Relaxed structures from a DFT study of N on O's site at the threading screw (c-type) dislocation in ZnO (P63mc)

They can include metastable forms and reference structures, such as a clean host or a free molecule. Learned potentials proposed many of the starting structures, and made any amorphous part.

Carriers that the clean core traps (336 O and 336 Zn atoms, charge -2), relaxed in r2SCAN:
672
Lattice="17.7143 -19.567 2.6031 20.9673 19.567 -2.603 0 0 10.4225" pbc="T T T"
O 27.647 12.122 -1.485
O 18.046 12.106 -1.395
O 16.454 14.872 -1.389
O 21.232 12.128 -1.261
O 24.445 12.129 -1.292
O 19.616 14.961 -1.157
Zn 14.753 10.241 -1.062
O 22.836 14.952 -1.098
Zn 16.394 7.481 -0.852
Zn 27.699 10.241 -0.908
Zn 16.376 12.987 -0.855
Zn 26.091 7.433 -0.773
Zn 18.003 10.238 -0.788
O 21.216 17.765 -0.834
Zn 19.612 7.439 -0.664
Zn 21.228 10.247 -0.672
Zn 24.466 10.245 -0.711
Zn 26.088 13.043 -0.7
Zn 17.993 4.653 -0.577
Zn 22.855 7.443 -0.638
Zn 22.844 13.046 -0.591
Zn 19.604 13.056 -0.644
Zn 24.496 4.639 -0.532
Zn 21.238 4.654 -0.475
Zn 17.961 15.85 -0.55
Zn 21.215 15.839 -0.401
Zn 19.63 1.88 -0.231
Zn 22.878 1.874 -0.22
O 5.12 4.651 -0.106
O 32.284 1.886 0.008
Zn 24.446 -0.892 0.131
Zn 1.861 0.901 0.098
Zn 5.106 0.891 0.099
Zn 37.283 0.896 0.137
O 8.298 4.772 0.091
Zn 14.6 -0.886 0.187
Zn 8.307 0.847 0.193
Zn 33.94 0.888 0.246
O 9.764 2.125 0.174
O 34.025 4.656 0.227
Zn 27.647 -0.846 0.251
O 9.989 7.457 0.424
Zn 16.347 -3.66 0.524
Zn 6.722 3.664 0.505
O 11.454 -4.643 0.62
Zn 26.057 -3.662 0.557
O 11.645 4.646 0.607
O 11.595 10.258 0.57
O 30.979 -4.647 0.691
O 30.802 4.649 0.706
Zn 30.873 -1.535 0.817
Zn 11.537 1.535 0.753
O 13.213 7.466 0.79
Zn 13.13 -3.585 0.861
Zn 32.476 3.586 0.936
Zn 9.826 3.919 0.929
Zn 8.278 6.576 0.862
O 29.239 7.449 0.921
O 14.809 10.275 0.919
Zn 27.606 -6.573 0.95
Zn 29.159 -3.919 1.002
O 8.276 -4.614 1.093
O 32.781 -1.992 1.147
O 13.445 1.993 1.081
O 14.835 4.696 1.14
O 16.427 7.47 1.127
O 27.63 10.245 1.07
O 16.399 13.108 1.12
Zn 11.565 -6.495 1.247
O 9.953 -1.715 1.202
O 27.623 4.617 1.169
Zn 11.538 6.524 1.222
O 26.028 7.439 1.204
O 18.02 10.282 1.189
Zn 30.867 -6.518 1.326
O 29.295 1.719 1.272
O 19.614 7.439 1.314
O 22.826 7.443 1.343
O 21.22 10.27 1.307
O 24.427 10.271 1.267
O 19.614 13.104 1.334
O 26.034 13.09 1.282
Zn 9.95 -9.321 1.387
O 5.095 -4.616 1.408
O 17.996 4.611 1.404
Zn 30.917 6.493 1.354
Zn 13.138 9.338 1.389
O 22.822 13.087 1.387
O 17.989 15.925 1.428
Zn 9.97 -3.69 1.51
O 21.217 4.618 1.506
O 24.44 4.617 1.451
Zn 29.302 9.313 1.543
Zn 8.347 -6.511 1.618
O 6.706 -1.81 1.582
O 26.05 1.812 1.633
Zn 29.317 3.693 1.587
Zn 14.734 12.14 1.551
O 21.208 15.895 1.577
Zn 32.482 -3.82 1.732
O 3.489 -1.808 1.744
O 35.694 -1.766 1.715
O 16.357 1.769 1.665
Zn 13.147 3.825 1.657
Zn 27.694 6.509 1.713
Zn 14.754 6.586 1.658
Zn 16.365 9.35 1.707
O 19.595 1.806 1.751
O 22.835 1.809 1.762
Zn 26.062 9.309 1.808
Zn 17.969 12.144 1.837
Zn 27.663 12.082 1.754
Zn 16.308 14.965 1.803
Zn 17.973 6.519 1.907
Zn 19.594 9.323 1.895
Zn 22.832 9.324 1.933
Zn 24.448 12.123 1.939
Zn 6.754 -3.74 2.007
Zn 16.336 3.722 1.997
Zn 21.215 6.524 2.013
Zn 24.456 6.521 1.958
Zn 21.203 12.127 1.969
O 17.93 -0.994 2.087
O 21.204 -0.981 2.081
O 24.467 -0.985 2.12
O 1.861 0.983 2.081
O 5.126 0.985 2.087
O 37.271 0.999 2.122
Zn 26.095 3.741 2.064
Zn 19.562 14.934 2.076
Zn 22.821 14.913 2.131
Zn 3.5 -3.734 2.175
O 14.567 -1.05 2.221
O 8.351 1.014 2.194
Zn 19.587 3.733 2.182
Zn 22.839 3.733 2.197
O 27.69 -1.011 2.251
Zn 33.973 -0.955 2.347
Zn 8.264 -0.926 2.275
Zn 11.07 -0.646 2.254
Zn 30.413 0.647 2.32
Zn 27.606 0.93 2.334
Zn 14.635 0.958 2.287
O 33.909 1.053 2.279
O 19.578 -14.916 2.441
O 19.579 -3.754 2.37
O 22.832 -3.753 2.393
Zn 5.118 -0.957 2.443
Zn 21.18 17.696 2.387
O 16.311 -14.918 2.532
O 16.326 -3.755 2.502
O 26.083 -3.754 2.548
Zn 1.875 -0.948 2.492
Zn 37.306 -0.942 2.492
Zn 17.964 0.946 2.457
Zn 21.213 0.95 2.492
Zn 24.457 0.956 2.477
O 6.747 3.756 2.495
O 17.958 -12.133 2.635
O 21.205 -12.122 2.606
O 19.585 -9.327 2.643
O 17.966 -6.53 2.614
O 21.204 -6.529 2.56
O 24.421 -12.082 2.727
O 22.817 -9.309 2.678
O 24.453 -6.535 2.662
O 11.545 1.121 2.699
O 14.716 -12.115 2.821
O 16.351 -9.339 2.759
O 14.726 -6.572 2.819
O 13.08 -3.799 2.849
Zn 19.571 -1.829 2.802
Zn 22.827 -1.827 2.824
O 30.88 -1.121 2.763
Zn 3.492 1.826 2.807
O 8.346 6.566 2.838
O 26.069 -9.337 2.868
O 27.676 -6.561 2.927
Zn 16.296 -1.806 2.854
Zn 6.715 1.824 2.916
Zn 35.641 1.808 2.903
O 9.948 3.849 2.881
O 32.429 3.802 2.924
Zn 17.961 -15.885 3.014
Zn 21.199 -15.89 2.996
O 13.102 -9.319 3.022
O 29.28 -3.847 2.954
Zn 26.05 -1.821 2.963
O 9.988 9.317 3.023
O 11.468 -12.113 3.13
Zn 17.976 -4.622 3.124
Zn 21.201 -4.624 3.068
Zn 5.096 4.63 3.115
Zn 14.726 -15.904 3.181
Zn 19.59 -13.088 3.187
Zn 22.806 -13.087 3.235
Zn 19.595 -7.445 3.233
O 11.491 -6.508 3.227
Zn 24.428 -4.626 3.155
Zn 9.819 1.916 3.221
O 11.6 6.495 3.205
Zn 16.362 -13.092 3.29
Zn 17.99 -10.279 3.305
Zn 21.2 -10.265 3.27
Zn 22.807 -7.429 3.263
O 30.925 -6.493 3.31
Zn 14.777 -4.673 3.32
Zn 29.153 -1.913 3.284
O 30.847 6.511 3.335
Zn 24.398 -10.235 3.393
O 9.882 -9.311 3.365
Zn 16.393 -7.461 3.354
Zn 13.195 -1.935 3.409
Zn 8.252 4.679 3.395
Zn 34.128 4.669 3.394
O 13.206 9.292 3.368
Zn 13.142 -13.076 3.537
Zn 14.768 -10.261 3.49
Zn 26.008 -7.459 3.451
Zn 27.581 -4.671 3.467
O 9.765 -3.839 3.48
Zn 32.541 1.935 3.475
O 29.245 9.316 3.523
O 14.816 12.11 3.528
Zn 27.641 -10.241 3.648
Zn 13.166 -7.45 3.65
O 8.248 -6.548 3.598
O 13.143 3.586 3.626
O 29.119 3.841 3.557
O 14.79 6.459 3.632
Zn 9.924 7.447 3.642
O 32.473 -3.582 3.701
O 27.606 6.553 3.694
O 16.41 9.287 3.684
O 27.629 12.11 3.733
Zn 11.552 -10.265 3.799
Zn 29.247 -7.43 3.757
Zn 11.544 -4.621 3.819
O 26.02 9.325 3.786
Zn 11.539 10.26 3.805
O 18.022 12.116 3.812
O 16.432 14.947 3.776
Zn 30.806 -4.629 3.942
Zn 11.476 4.638 3.86
Zn 30.897 4.618 3.906
O 18.003 6.465 3.885
O 24.423 6.48 3.94
O 19.62 9.293 3.872
O 22.827 9.306 3.912
O 21.225 12.127 3.949
O 24.436 12.144 3.918
Zn 9.949 -7.455 4.015
O 6.674 -3.649 3.997
O 11.345 -1.38 3.969
O 30.694 1.375 4.037
O 16.376 3.646 3.975
O 21.217 6.482 3.991
Zn 13.122 7.44 4.038
O 26.026 3.651 4.054
Zn 29.306 7.447 4.136
O 19.613 14.949 4.06
O 22.837 14.956 4.112
O 3.459 -3.674 4.155
O 19.595 3.676 4.16
O 22.813 3.675 4.177
Zn 14.749 10.246 4.15
Zn 9.554 -2.141 4.348
O 8.173 -0.792 4.257
O 33.95 -0.833 4.346
O 14.62 0.84 4.286
O 27.523 0.792 4.317
Zn 12.778 1.725 4.344
Zn 14.69 4.609 4.332
Zn 27.686 10.23 4.312
Zn 16.359 13.056 4.32
Zn 8.27 -4.762 4.375
Zn 32.109 -1.719 4.413
O 5.052 -0.878 4.423
O 17.942 0.89 4.434
Zn 28.903 2.138 4.415
Zn 16.35 7.434 4.355
Zn 26.044 7.479 4.446
Zn 17.977 10.242 4.412
O 21.221 17.76 4.37
O 1.84 -0.89 4.471
O 37.274 -0.884 4.469
O 21.19 0.892 4.47
O 24.402 0.876 4.456
Zn 27.62 4.758 4.452
Zn 19.585 7.439 4.542
Zn 21.211 10.246 4.538
Zn 24.445 10.265 4.502
Zn 26.08 13.055 4.513
Zn 5.097 -4.654 4.633
Zn 17.941 4.639 4.636
Zn 22.828 7.45 4.575
Zn 19.592 13.044 4.565
Zn 22.833 13.051 4.62
Zn 21.201 4.656 4.735
Zn 24.443 4.653 4.679
Zn 17.959 15.828 4.672
O 16.356 -1.875 4.842
O 19.602 -1.874 4.784
O 22.865 -1.877 4.806
Zn 35.581 -1.847 4.846
O 3.518 1.874 4.789
Zn 16.246 1.855 4.796
Zn 21.214 15.836 4.804
Zn 6.671 -1.871 4.903
O 26.16 -1.866 4.948
O 6.814 1.863 4.9
O 35.692 1.883 4.892
O 17.956 -15.808 4.994
O 21.21 -15.816 4.977
O 21.226 -4.648 5.048
Zn 3.46 -1.879 4.98
Zn 19.558 1.876 4.972
Zn 22.805 1.878 4.999
Zn 26.016 1.87 4.953
O 17.971 -4.648 5.104
O 24.494 -4.647 5.139
O 5.15 4.642 5.098
O 14.704 -15.81 5.16
O 19.596 -13.036 5.165
O 22.833 -13.03 5.216
O 21.218 -10.236 5.249
O 19.6 -7.443 5.212
O 22.847 -7.431 5.242
O 29.488 -1.886 5.217
O 10.143 1.881 5.153
O 16.346 -13.035 5.269
O 17.986 -10.257 5.283
O 16.384 -7.482 5.331
O 14.793 -4.769 5.3
Zn 17.985 -0.888 5.309
Zn 21.229 -0.899 5.309
Zn 24.489 -0.894 5.348
Zn 1.886 0.9 5.309
Zn 5.147 0.892 5.315
Zn 37.326 0.894 5.343
Zn 17.95 -17.733 5.423
O 24.451 -10.225 5.369
O 26.09 -7.451 5.428
O 27.747 -4.657 5.438
O 13.326 -2.121 5.383
Zn 14.784 -0.843 5.403
Zn 8.49 0.885 5.398
O 8.407 4.65 5.365
O 34.135 4.782 5.375
O 13.11 -12.995 5.513
O 14.733 -10.229 5.469
Zn 27.833 -0.888 5.457
Zn 34.124 0.85 5.463
O 32.669 2.134 5.451
O 13.102 -7.452 5.633
Zn 19.605 -3.675 5.604
Zn 22.844 -3.68 5.621
O 10.003 7.445 5.622
Zn 19.589 -14.941 5.673
O 29.337 -7.458 5.737
Zn 16.369 -3.661 5.714
Zn 6.742 3.66 5.735
Zn 16.359 -14.946 5.77
Zn 21.202 -12.118 5.838
O 11.495 -10.251 5.78
Zn 17.998 -6.478 5.84
Zn 21.214 -6.477 5.795
O 11.446 -4.64 5.816
Zn 26.079 -3.662 5.789
O 11.634 4.642 5.833
O 11.597 10.246 5.784
Zn 17.991 -12.138 5.868
Zn 19.601 -9.3 5.876
Zn 22.81 -9.284 5.916
Zn 24.443 -6.473 5.898
O 30.971 -4.651 5.916
O 30.792 4.654 5.904
Zn 14.781 -12.113 6.041
Zn 24.397 -12.097 5.974
Zn 16.403 -9.331 5.994
O 9.878 -7.456 5.998
Zn 11.553 -1.533 5.963
Zn 30.899 1.539 6.031
O 13.202 7.441 6.014
Zn 26.038 -9.305 6.099
Zn 14.813 -6.573 6.07
Zn 27.664 -6.492 6.145
Zn 13.265 -3.915 6.138
Zn 29.296 -3.586 6.146
Zn 9.959 3.584 6.073
Zn 8.332 6.492 6.056
O 29.231 7.479 6.119
O 14.809 10.248 6.128
Zn 32.612 3.924 6.216
Zn 13.165 -9.323 6.251
O 9.645 -1.989 6.292
O 14.813 4.613 6.305
O 16.411 7.437 6.331
O 27.644 10.289 6.291
O 16.45 13.013 6.3
Zn 11.559 -12.129 6.372
Zn 11.554 -6.518 6.43
O 8.255 -4.69 6.35
O 13.137 1.716 6.414
O 28.991 1.997 6.359
O 27.604 4.702 6.427
O 26.017 7.477 6.424
O 18.03 10.235 6.39
O 32.476 -1.717 6.482
Zn 11.523 6.494 6.459
Zn 30.904 6.525 6.54
O 19.619 7.426 6.522
O 21.228 10.264 6.518
O 24.431 10.286 6.48
O 19.631 13.086 6.546
O 26.053 13.107 6.492
Zn 9.953 -9.328 6.594
Zn 30.855 -6.495 6.564
O 5.092 -4.603 6.614
O 17.996 4.613 6.62
O 22.83 7.442 6.555
Zn 13.138 9.316 6.597
O 22.837 13.09 6.599
Zn 13.119 3.691 6.722
O 21.224 4.614 6.716
O 24.444 4.613 6.659
Zn 14.752 12.117 6.742
O 18.03 15.917 6.661
Zn 32.454 -3.691 6.797
O 35.72 -1.81 6.843
O 16.384 1.811 6.794
Zn 14.742 6.509 6.83
Zn 29.31 9.339 6.756
O 21.242 15.894 6.784
Zn 8.336 -6.579 6.867
Zn 9.944 -3.82 6.867
O 6.733 -1.765 6.876
O 26.079 1.77 6.927
Zn 29.29 3.825 6.945
Zn 16.364 9.317 6.908
O 3.494 -1.802 6.962
O 19.602 1.809 6.955
O 22.843 1.804 6.98
Zn 27.685 6.586 6.962
Zn 26.073 9.349 7.027
Zn 18.011 12.082 7.049
Zn 17.973 6.521 7.115
Zn 19.61 9.305 7.106
Zn 22.844 9.323 7.144
Zn 16.438 14.807 7.059
Zn 6.753 -3.718 7.207
Zn 16.336 3.741 7.219
Zn 21.222 6.518 7.225
Zn 24.461 6.519 7.171
Zn 21.227 12.119 7.182
Zn 24.469 12.138 7.151
O 17.966 -0.983 7.298
O 21.231 -0.981 7.292
O 24.502 -0.997 7.332
O 1.884 0.983 7.293
O 5.158 0.997 7.299
O 37.304 0.988 7.331
Zn 26.098 3.721 7.265
Zn 19.613 14.914 7.285
Zn 22.855 14.915 7.343
O 17.971 -17.686 7.406
Zn 3.501 -3.729 7.392
O 14.74 -1.012 7.404
O 8.523 1.053 7.432
Zn 19.592 3.734 7.387
Zn 22.846 3.73 7.414
O 27.864 -1.051 7.489
Zn 8.456 -0.956 7.498
Zn 34.166 -0.927 7.545
Zn 31.361 -0.644 7.533
Zn 12.021 0.646 7.466
Zn 14.827 0.927 7.487
O 34.081 1.013 7.463
O 22.85 -3.758 7.601
O 19.599 -3.75 7.584
Zn 27.799 0.958 7.558
Zn 21.252 17.69 7.606
O 19.6 -14.917 7.653
O 16.345 -3.753 7.705
Zn 37.313 -0.954 7.688
Zn 1.875 -0.948 7.703
Zn 5.125 -0.943 7.668
Zn 24.467 0.944 7.703
Zn 17.973 0.958 7.654
Zn 21.217 0.95 7.703
O 6.762 3.755 7.714
O 16.342 -14.911 7.75
O 17.977 -12.129 7.847
O 21.224 -12.128 7.818
O 17.98 -6.53 7.821
O 21.217 -6.534 7.773
O 26.102 -3.756 7.768
O 24.463 -12.127 7.949
O 19.598 -9.329 7.855
O 22.836 -9.324 7.893
O 24.462 -6.534 7.876
O 11.546 -1.119 7.91
O 14.757 -12.069 8.02
O 16.371 -9.324 7.971
O 14.748 -6.56 8.047
Zn 19.601 -1.825 8.018
Zn 22.855 -1.833 8.031
O 30.891 1.123 7.976
Zn 3.517 1.831 8.014
O 8.36 6.57 8.032
O 26.077 -9.344 8.076
O 27.695 -6.574 8.12
O 13.143 -3.845 8.091
O 29.343 -3.801 8.134
Zn 16.377 -1.821 8.127
Zn 26.132 -1.807 8.113
Zn 6.793 1.807 8.066
O 10.009 3.799 8.061
Zn 17.983 -15.886 8.227
Zn 21.221 -15.89 8.206
O 13.108 -9.306 8.231
Zn 35.721 1.825 8.175
O 32.49 3.85 8.167
O 9.982 9.313 8.235
Zn 17.997 -4.625 8.325
Zn 21.22 -4.628 8.279
Zn 5.111 4.62 8.337
Zn 14.746 -15.901 8.373
Zn 19.605 -13.088 8.399
O 11.482 -12.096 8.355
Zn 19.607 -7.447 8.444
O 11.491 -6.488 8.413
Zn 24.447 -4.623 8.377
Zn 13.272 -1.913 8.432
O 11.597 6.506 8.44
Zn 16.377 -13.083 8.496
Zn 22.823 -13.096 8.45
Zn 18.002 -10.277 8.52
Zn 21.212 -10.27 8.482
Zn 22.821 -7.44 8.473
O 30.925 -6.511 8.545
Zn 32.618 1.916 8.498
Zn 8.312 4.671 8.533
O 30.845 6.499 8.523
Zn 24.419 -10.266 8.597
O 9.886 -9.281 8.576
Zn 16.415 -7.456 8.581
Zn 26.025 -7.46 8.648
Zn 14.84 -4.674 8.606
Zn 27.644 -4.67 8.604
Zn 9.893 1.935 8.621
O 13.206 9.305 8.578
Zn 14.785 -10.227 8.707
Zn 29.23 -1.935 8.686
O 13.324 3.839 8.693
Zn 34.189 4.676 8.679
O 29.25 9.3 8.735
O 14.827 12.102 8.725
Zn 13.196 -12.989 8.767
O 8.301 -6.453 8.842
O 32.654 -3.842 8.768
O 9.947 -3.581 8.836
O 14.841 6.547 8.812
Zn 27.643 -10.259 8.856
Zn 13.168 -7.436 8.851
O 29.298 3.587 8.913
O 27.658 6.464 8.936
Zn 9.921 7.444 8.863
O 16.43 9.319 8.888
Zn 11.554 -10.239 9.013
Zn 29.247 -7.443 8.977
Zn 11.544 4.619 9.031
O 26.044 9.296 9.003
Zn 11.534 10.249 9.013
Zn 11.615 -4.632 9.07
Zn 30.876 -4.619 9.115
O 18.024 6.476 9.098
O 24.446 6.469 9.149
O 19.637 9.289 9.086
O 22.84 9.3 9.123
Zn 9.969 -7.43 9.248
O 6.714 -3.641 9.186
O 31.079 -1.377 9.247
O 11.744 1.381 9.181
O 16.415 3.65 9.209
O 26.068 3.646 9.243
Zn 30.965 4.635 9.155
O 21.238 6.479 9.203
Zn 13.139 7.45 9.229
O 3.494 -3.672 9.371
O 19.631 3.675 9.367
O 22.85 3.674 9.392
Zn 29.323 7.435 9.368
Zn 8.4 -4.603 9.542
O 8.471 -0.836 9.498
O 34.248 -0.791 9.527
O 14.916 0.793 9.469
Zn 6.739 -7.424 9.564
Zn 32.87 -2.139 9.626
Zn 10.313 -1.721 9.556
O 5.148 -0.886 9.645
O 27.82 0.837 9.557
O 18.038 0.879 9.634
Zn 29.661 1.723 9.624
Zn 13.535 2.14 9.56
Zn 27.749 4.608 9.619
Zn 14.818 4.761 9.588
O 1.899 -0.89 9.682
O 37.369 -0.875 9.668
O 21.25 0.892 9.682
O 24.498 0.886 9.68
Zn 5.149 -4.634 9.847
Zn 6.844 -1.851 10.008
O 19.572 -1.873 10
O 22.834 -1.878 10.013
O 3.488 1.877 9.996
O 16.276 -1.862 10.111
O 26.079 -1.88 10.102
O 6.734 1.879 10.054
Zn 16.418 1.872 10.114
Zn 26.19 1.852 10.058
O 17.969 -15.811 10.208
O 21.221 -15.811 10.186
Zn 3.532 -1.872 10.183
Zn 35.756 -1.869 10.165
O 35.612 1.868 10.16
O 17.94 -4.642 10.308
O 21.204 -4.648 10.259
O 14.72 -15.809 10.363
O 19.592 -13.031 10.378
O 22.83 -13.04 10.429
O 19.58 -7.438 10.423
O 24.462 -4.653 10.357
O 12.945 -1.881 10.364
O 16.347 -13.026 10.478
O 17.969 -10.239 10.498
O 21.207 -10.238 10.46
O 22.827 -7.437 10.451
Zn 17.943 -0.891 10.526
Zn 21.204 -0.899 10.52
Zn 17.976 -17.737 10.639
O 24.435 -10.242 10.573
O 26.046 -7.494 10.626
O 16.341 -7.438 10.557
O 27.635 -4.777 10.584
O 14.682 -4.649 10.576
O 13.127 -13 10.743
O 14.728 -10.22 10.685
O 29.101 -2.129 10.661
O 13.085 -7.444 10.831
Zn 19.583 -3.676 10.813
Zn 22.821 -3.679 10.834
Zn 19.6 -14.937 10.884
Zn 16.375 -14.936 10.971
Zn 21.204 -12.12 11.049
O 11.492 -10.248 10.991
O 29.32 -7.461 10.961
Zn 21.2 -6.477 11.004
Zn 17.99 -12.124 11.078
Zn 19.594 -9.296 11.087
Zn 22.804 -9.29 11.122
Zn 17.982 -6.47 11.058
Zn 24.426 -6.481 11.102
Zn 24.403 -12.116 11.172
Zn 16.387 -9.297 11.207
O 9.887 -7.446 11.224
Zn 14.794 -12.098 11.267
Zn 26.017 -9.337 11.31
Zn 14.756 -6.491 11.267
Zn 13.159 -9.306 11.464
Zn 11.556 -12.128 11.572
O 17.94 -17.688 12.621
